Relaxed structures from a DFT study of interstitial O in amorphous InGaZnO4 (cooled at 3 K/ps)

They can include metastable forms and reference structures, such as a clean host or a free molecule. Learned potentials proposed many of the starting structures, and made any amorphous part.

A periodic cell (24 Ga, 24 In, 97 O and 24 Zn atoms, charge -2), relaxed in HSE06:
169
Lattice="12.7568 0 0 0 12.7568 0 0 0 12.7568" pbc="T T T"
O 12.266 8.093 0.145
Zn 2.436 10.631 0.106
O 9.585 1.188 0.172
O 5.156 3.963 0.274
Ga 8.573 9.057 0.42
O 4.862 10.354 0.367
O 9.857 10.491 0.411
O 2.486 8.637 0.485
O 10.052 4.706 0.622
O 5.17 7.375 0.59
O 5.229 0.782 0.705
O 1.677 5.353 0.675
O 9.481 7.513 0.837
Zn 12.602 4.581 0.992
Ga 8.328 4.369 1.094
Ga 4.216 8.791 1.127
Zn 5.285 5.613 1.249
In 11.832 10 1.171
In 6.28 11.693 1.253
Zn 5.86 2.558 1.43
O 2.602 2.327 1.464
O 11.84 2.853 1.456
In 1.104 7.344 1.458
Zn 12.488 0.931 1.649
O 7.192 5.596 1.801
O 2.46 11.741 1.779
O 7.674 9.75 1.903
Zn 8.966 1.3 2.001
O 7.736 2.847 2.049
Zn 2.569 4.233 2.061
O 12.152 6.073 2.241
O 11.426 12.014 2.21
O 7.926 12.461 2.393
In 3.642 0.733 2.484
O 0.528 9.188 2.597
In 9.379 10.975 2.643
In 10.212 6.861 2.813
O 10.635 9.222 2.844
O 4.16 5.211 2.886
O 3.819 8.99 2.968
O 5.136 12.052 3.041
O 4.959 2.332 3.155
O 2.036 6.795 3.263
In 11.213 3.261 3.42
O 9.644 4.827 3.443
In 1.953 10.509 3.352
O 12.662 1.316 3.577
O 1.303 3.845 3.568
Ga 7.122 6.052 3.575
Zn 7.176 8.78 3.584
Ga 3.869 7.107 3.671
O 5.773 7.32 3.701
O 9.725 1.866 3.774
O 8.45 7.309 3.868
Ga 4.8 3.884 4.05
Zn 7.976 2.98 4.06
Ga 12.05 9.239 4.106
Zn 4.811 10.367 4.066
Zn 6.785 12.44 4.062
Ga 11.732 12.441 4.128
In 0.524 5.718 4.261
O 2.67 0.944 4.445
Ga 1.322 2.228 4.474
O 6.571 4.456 4.463
O 11.897 7.319 4.545
O 6.698 10.436 4.55
O 0.112 10.979 4.462
O 9.928 11.708 4.519
O 7.407 1.246 5.008
O 11.783 4.377 5.122
O 3.142 10.699 5.052
Zn 9.907 5.01 5.39
O 3.642 3.882 5.49
O 3.628 7.022 5.503
In 9.38 0.759 5.705
O 11.436 0.567 5.809
O 11.126 9.405 5.764
O 8.727 3.612 6.131
O 1.07 8.927 6.243
In 3.01 12.499 6.196
O 0.88 2.447 6.275
Ga 3.054 5.453 6.305
Ga 11.274 7.641 6.258
Zn 9.646 10.573 6.309
O 9.795 6.602 6.438
Zn 6.289 1.155 6.544
Zn 6.9 4.431 6.518
O 1.217 5.606 6.451
O 5.217 12.234 6.474
O 6.952 6.322 6.719
O 5.097 9.043 6.702
In 3.043 9.155 6.708
In 6.596 10.448 6.702
Zn 5.255 7.16 6.782
O 8.277 9.206 6.75
O 8.245 11.981 6.763
In 12.718 10.499 6.901
O 1.058 12.276 6.917
Ga 12.731 0.996 7.014
Zn 12.683 4.059 7.008
Zn 3.845 2.785 7.137
Ga 8.31 7.437 7.101
O 5.836 2.97 7.214
O 4.295 5.649 7.65
Ga 9.414 3.276 7.825
O 10.926 11.174 7.767
O 3.408 1.023 7.917
O 9.747 1.451 7.894
O 11.865 7.596 7.961
O 10.995 4.136 8.096
O 3.215 10.942 8.097
In 0.965 6.855 8.328
O 2.729 7.878 8.338
O 6.574 0.888 8.519
O 2.774 3.591 8.552
In 4.863 12.268 8.623
O 12.555 1.547 8.749
In 8.248 12.394 8.788
O 6.651 10.801 8.938
O 8.041 3.793 8.959
O 8.545 7.537 8.97
Ga 6.484 2.68 9.067
Ga 3.945 4.843 9.243
O 0.41 5.037 9.232
O 0.305 10.301 9.173
Zn 10.512 7.542 9.32
Ga 1.986 11.058 9.441
In 1.997 1.923 9.548
Ga 11.092 10.7 9.518
Ga 10.862 1.335 9.583
Zn 8.108 9.285 9.704
O 5.356 3.903 9.856
Ga 11.52 4.509 9.937
Zn 8.277 5.601 9.931
O 9.207 10.883 9.95
O 1.572 12.666 10.217
O 9.1 0.809 10.298
O 10.208 5.894 10.361
In 3.225 8.011 10.36
O 11.062 9.053 10.427
O 1.181 7.326 10.518
O 5.128 8.645 10.524
O 10.91 2.876 10.649
O 3.394 5.868 10.634
O 11.37 12.353 10.617
O 4.752 12.125 10.665
O 2.399 9.968 10.904
O 6.391 1.969 10.972
O 6.781 5.852 11.04
In 0.296 9.051 11.113
O 1.325 3.147 11.212
In 1.47 5.242 11.224
In 5.885 10.451 11.166
O 3.391 1.676 11.283
Ga 6.168 4.155 11.526
Ga 0.256 12.42 11.466
Ga 5.006 0.937 11.622
Zn 8.24 1.97 11.6
O 7.589 8.935 11.636
Zn 6.171 7.477 11.682
O 12.204 5.094 11.833
In 9.341 12.055 11.829
O 7.9 3.752 12.145
O 7.269 11.752 12.159
In 10.762 6.476 12.371
O 0.31 10.8 12.402
Ga 2.08 2.086 12.504
Zn 10.68 2.952 12.579
O 0.641 0.876 12.74

A periodic cell (24 Ga, 24 In, 96 O and 24 Zn atoms), relaxed in r2SCAN:
168
Lattice="12.7568 0 0 0 12.7568 0 0 0 12.7568" pbc="T T T"
Zn 2.552 10.7 0.088
O 9.711 1.155 0.193
O 12.361 8.267 0.154
O 5.144 3.936 0.283
O 2.485 8.66 0.425
Ga 8.561 9.055 0.396
O 4.751 10.398 0.36
O 9.854 10.504 0.422
O 1.633 5.398 0.629
O 5.177 7.378 0.572
O 5.151 0.779 0.745
O 9.5 7.474 0.662
Zn 12.489 4.751 0.924
Ga 4.205 8.778 1.111
Zn 5.214 5.605 1.217
In 11.878 10.144 1.183
Ga 8.3 4.351 1.276
In 6.223 11.699 1.277
Zn 5.796 2.538 1.444
O 11.921 2.962 1.362
O 2.457 2.338 1.49
In 1.134 7.401 1.488
Zn 12.726 0.912 1.732
O 7.077 5.575 1.837
O 2.348 11.856 1.76
O 7.659 9.71 1.894
Zn 8.967 1.282 1.969
O 7.644 2.748 2.034
Zn 2.484 4.291 2.054
O 12.185 6.19 2.209
O 11.528 12.05 2.226
O 9.769 4.77 2.312
O 7.897 12.466 2.391
In 3.597 0.758 2.504
O 0.544 9.255 2.595
In 9.335 10.961 2.648
In 10.22 6.891 2.66
O 10.623 9.228 2.791
O 4.125 5.24 2.883
O 3.797 9.016 2.948
O 5.074 12.031 3.069
O 4.912 2.33 3.179
In 11.107 3.305 3.256
O 2.034 6.834 3.301
In 1.978 10.564 3.347
O 12.641 1.372 3.597
O 1.327 3.896 3.606
Ga 7.056 6.062 3.601
Zn 7.218 8.76 3.596
Ga 3.86 7.14 3.686
O 5.763 7.368 3.744
O 9.628 1.946 3.76
O 8.488 7.228 3.798
Zn 7.776 2.844 4.03
Ga 4.749 3.904 4.037
Ga 12.029 9.261 4.056
Zn 4.817 10.322 4.086
Zn 6.741 12.418 4.064
Ga 11.747 12.455 4.146
In 0.5 5.734 4.292
O 6.563 4.413 4.447
O 2.616 0.955 4.476
Ga 1.304 2.294 4.505
O 11.947 7.388 4.54
O 6.71 10.43 4.527
O 0.137 10.983 4.535
O 9.932 11.762 4.491
O 11.596 4.5 4.833
O 7.347 1.201 5.023
O 3.135 10.672 5.087
O 3.622 3.916 5.497
O 3.647 7.103 5.534
In 9.369 0.821 5.688
O 11.098 9.459 5.708
O 11.436 0.572 5.836
O 8.726 3.486 6.226
Zn 10.316 4.746 6.191
Ga 11.159 7.68 6.175
In 3.001 12.511 6.22
O 0.892 2.511 6.317
Ga 3.1 5.522 6.304
Zn 9.637 10.614 6.294
O 9.743 6.574 6.394
Zn 6.919 4.4 6.479
O 1.261 5.65 6.483
O 5.207 12.245 6.494
Zn 6.269 1.154 6.586
O 6.927 6.292 6.608
O 1.076 8.863 6.572
O 5.162 9.049 6.75
In 3.108 9.166 6.744
O 8.3 9.195 6.658
In 6.631 10.471 6.691
O 8.245 12 6.766
Zn 5.267 7.17 6.871
In 12.68 10.532 6.871
Ga 12.732 1.049 7.024
Ga 8.252 7.428 7.029
O 1.05 12.303 6.999
Zn 3.853 2.819 7.122
O 5.835 2.971 7.228
Zn 0.731 4.009 7.594
O 4.372 5.579 7.648
O 10.892 11.115 7.809
O 11.749 7.651 7.89
O 3.426 1.081 7.96
O 9.745 1.344 7.957
Ga 9.243 3.126 7.994
O 10.745 4.159 8.112
O 3.216 10.973 8.091
In 0.939 7.139 8.182
O 2.89 7.8 8.339
O 2.624 3.662 8.473
O 6.567 0.893 8.591
In 4.875 12.266 8.649
O 12.585 1.628 8.758
In 8.28 12.399 8.813
O 8.407 7.554 8.92
O 6.67 10.807 8.955
Ga 6.385 2.671 9.112
O 7.947 3.727 9.14
Zn 10.362 7.556 9.136
O 0.279 5.105 9.171
Ga 3.906 4.865 9.256
O 0.265 10.305 9.262
Ga 1.972 11.086 9.417
Ga 10.891 1.277 9.567
In 2.069 1.902 9.571
Ga 11.062 10.619 9.561
Zn 8.001 9.299 9.676
O 5.129 3.72 9.93
Ga 11.377 4.555 9.904
Zn 8.203 5.632 9.962
O 9.212 10.838 9.999
O 1.598 12.683 10.233
O 10.102 5.952 10.272
O 9.084 0.835 10.359
O 1.131 7.376 10.417
In 3.251 7.994 10.378
O 5.161 8.638 10.515
O 11.059 8.872 10.502
O 10.902 2.852 10.638
O 11.368 12.353 10.58
O 3.339 5.862 10.655
O 4.779 12.206 10.699
O 6.6 5.768 10.917
O 2.469 10.006 10.87
In 0.418 9.149 11.137
O 6.497 2.096 11.158
O 1.274 3.219 11.167
In 1.362 5.325 11.182
In 5.849 10.459 11.181
O 3.37 1.715 11.339
Ga 0.246 12.456 11.435
Zn 8.502 2.219 11.589
Ga 6.194 4.068 11.555
O 7.57 8.905 11.622
Ga 5.031 1.017 11.664
Zn 6.184 7.429 11.666
O 12.029 5.272 11.819
In 9.278 12.069 11.861
In 10.903 7.043 11.968
O 8.136 3.974 12.243
O 7.226 11.727 12.197
Zn 11.301 2.313 12.436
O 0.394 10.907 12.417
Ga 2.032 2.214 12.499
O 0.381 1.09 12.617
